Relaxed structures: P63/mmc Mg(10-11) on I-43d Sc4C3(110)

2 cells of Mg(10-11) on 1 of Sc4C3(110), with [11-2-3] along [1-1-1]; the film is strained by +3.8% and −5.0% in the plane and +1.1% along its normal. The learned potential PET-MAD placed the film on the substrate, for up to three pairs of terminations. DFT then relaxed up to 6 Å on each side of the interface, with the rest of the substrate held and the rest of the film rigid, and the same atoms of each slab alone.

The interface (C27Mg20Sc36), relaxed in r2SCAN+rVV10:
83
Lattice="6.2301 0 0 -2.0767 5.8738 0 0 0 48" pbc="T T F"
Sc 3.386 3.033 6.795
Sc 0.646 5.035 7.156
C -0.816 3.442 7.277
C 2.42 1.276 7.935
C 2.549 4.554 8.33
Sc 0.203 0.145 8.573
Sc 1.414 2.843 9.162
Sc 4.632 3.063 9.263
Sc 3.335 0.302 9.716
C -0.601 4.885 10.043
C 5.665 1.365 10.359
C 2.592 2.56 11.1
Sc 3.342 4.703 11.267
Sc 1.229 0.863 11.708
Sc 0.237 3.838 11.778
Sc 4.362 1.763 12.25
C 1.557 5.507 12.375
C -1.557 4.405 13.011
C 0.519 1.836 13.647
Sc 2.285 3.232 13.772
Sc 2.49 0 14.283
Sc 5.604 0 14.283
Sc -0.83 3.232 14.794
C 3.634 1.836 14.919
C 1.558 4.405 15.555
C -1.558 5.507 16.19
Sc 1.247 1.763 16.316
Sc 4.362 0.879 16.826
Sc 3.324 3.816 16.826
Sc 0.208 4.7 17.337
C -0.519 2.57 17.462
C 2.596 1.468 18.098
C 2.596 4.772 18.734
Sc 0.209 0.295 18.859
Sc 1.451 2.937 19.37
Sc 4.566 2.937 19.37
Sc 3.324 0.295 19.88
C -0.519 4.772 20.005
C -0.519 1.468 20.641
C 2.596 2.57 21.277
Sc 3.324 4.7 21.402
Sc 1.247 0.879 21.913
Sc 0.209 3.816 21.913
Sc 4.362 1.763 22.424
C 1.557 5.507 22.549
C -1.557 4.405 23.185
C 0.519 1.836 23.821
Sc 2.286 3.221 23.94
Sc 2.498 0.013 24.462
Sc 5.618 0.018 24.454
Sc -0.804 3.225 24.939
C 3.636 1.843 25.132
C 1.521 4.369 25.707
C -1.541 5.526 26.367
Sc 1.273 1.76 26.566
Sc 3.346 3.832 26.901
Sc 4.354 0.863 27.05
Sc 0.245 4.683 27.479
C -0.54 2.543 27.771
C 2.585 1.337 28.374
C 2.718 4.671 28.811
Sc 0.241 0.26 28.962
Sc 4.184 2.879 29.442
Mg 1.275 2.929 29.494
Mg 3.481 0.055 30.108
Mg -0.862 4.6 31.698
Mg -0.26 1.525 31.755
Mg 3.167 2.412 32.783
Mg 2.296 5.377 33.467
Mg 0.177 3.218 34.149
Mg 1.219 0.303 34.163
Mg 5.067 1.331 36.12
Mg 4.029 4.268 36.12
Mg 1.887 2.053 36.475
Mg 0.849 4.989 36.475
Mg 0.609 0.217 38.572
Mg -0.43 3.154 38.572
Mg 3.666 0.882 38.923
Mg 2.628 3.819 38.923
Mg 1.316 2.05 41.07
Mg 0.278 4.987 41.07
Mg 4.448 2.596 41.353
Mg 3.41 5.533 41.353

The strained slab of P63/mmc Mg(10-11) alone (Mg20), relaxed in r2SCAN+rVV10:
20
Lattice="6.2301 0 0 -2.0767 5.8738 0 0 0 24" pbc="T T F"
Mg 2.641 0.82 6.827
Mg 1.603 3.757 6.826
Mg -0.461 1.354 7.095
Mg -1.5 4.291 7.095
Mg 3.409 2.527 9.302
Mg 2.371 5.463 9.302
Mg 1.283 0.231 9.647
Mg 0.245 3.168 9.647
Mg 5.175 1.334 11.828
Mg 4.137 4.271 11.828
Mg 1.996 2.056 12.182
Mg 0.957 4.993 12.182
Mg 0.717 0.22 14.279
Mg -0.322 3.157 14.279
Mg 3.774 0.886 14.631
Mg 2.736 3.822 14.631
Mg 1.424 2.054 16.777
Mg 0.386 4.991 16.777
Mg 4.556 2.6 17.061
Mg 3.518 5.537 17.061

The interface (C27Mg20Sc36), relaxed in r2SCAN+rVV10:
83
Lattice="6.2301 0 0 -2.0767 5.8738 0 0 0 48" pbc="T T F"
Sc 1.478 2.599 6.575
Sc 4.275 0.554 6.87
C -0.371 1.999 7.303
C 2.622 1.504 7.975
C 2.661 4.795 8.388
Sc 0.372 0.299 8.63
Sc 4.585 2.975 8.867
Sc 1.463 3.024 9.275
Sc 3.33 0.227 9.673
C -0.537 4.737 9.894
C 5.703 1.443 10.415
C 2.549 2.607 11.132
Sc 3.385 4.689 11.169
Sc 1.235 0.864 11.689
Sc 0.209 3.796 11.73
Sc 4.362 1.763 12.193
C 1.557 5.507 12.318
C -1.557 4.405 12.954
C 0.519 1.836 13.59
Sc 2.285 3.232 13.715
Sc 2.49 0 14.226
Sc 5.604 0 14.226
Sc -0.83 3.232 14.736
C 3.634 1.836 14.861
C 1.558 4.405 15.497
C -1.558 5.507 16.133
Sc 1.247 1.763 16.258
Sc 4.362 0.879 16.769
Sc 3.324 3.816 16.769
Sc 0.208 4.7 17.28
C -0.519 2.57 17.405
C 2.596 1.468 18.041
C 2.596 4.772 18.677
Sc 0.209 0.295 18.802
Sc 1.451 2.937 19.312
Sc 4.566 2.937 19.312
Sc 3.324 0.295 19.823
C -0.519 4.772 19.948
C -0.519 1.468 20.584
C 2.596 2.57 21.22
Sc 3.324 4.7 21.345
Sc 1.247 0.879 21.856
Sc 0.209 3.816 21.856
Sc 4.362 1.763 22.367
C 1.557 5.507 22.492
C -1.557 4.405 23.128
C 0.519 1.836 23.763
Sc 2.268 3.234 23.935
Sc 3.526 5.854 24.334
Sc 0.398 5.843 24.396
C 3.673 1.797 24.9
Sc -0.895 3.295 24.925
C 1.562 4.427 25.765
C -1.572 5.438 26.193
Sc 1.138 1.748 26.365
Sc 4.4 0.858 26.703
Sc 3.328 3.828 27.225
Sc 0.143 4.861 27.54
C -0.58 2.577 27.683
C 2.628 1.512 27.98
C 2.06 4.766 29.079
Sc 1.182 2.555 29.209
Sc 4.239 1.226 29.339
Mg 3.76 4.546 30.559
Mg 0.758 4.945 31.059
Mg -0.57 2.173 31.937
Mg 2.543 2.056 32.013
Mg 1.161 0.019 33.719
Mg 4.308 0.089 33.749
Mg 0.874 3.254 34.294
Mg 3.983 3.258 34.33
Mg -0.474 1.367 36.347
Mg 2.641 1.367 36.347
Mg -0.811 4.484 36.702
Mg 2.304 4.484 36.702
Mg 1 2.666 38.799
Mg 4.115 2.666 38.799
Mg 0.608 5.771 39.15
Mg 3.723 5.771 39.15
Mg -0.622 3.945 41.296
Mg 2.493 3.945 41.296
Mg 0.925 1.206 41.58
Mg 4.04 1.206 41.58
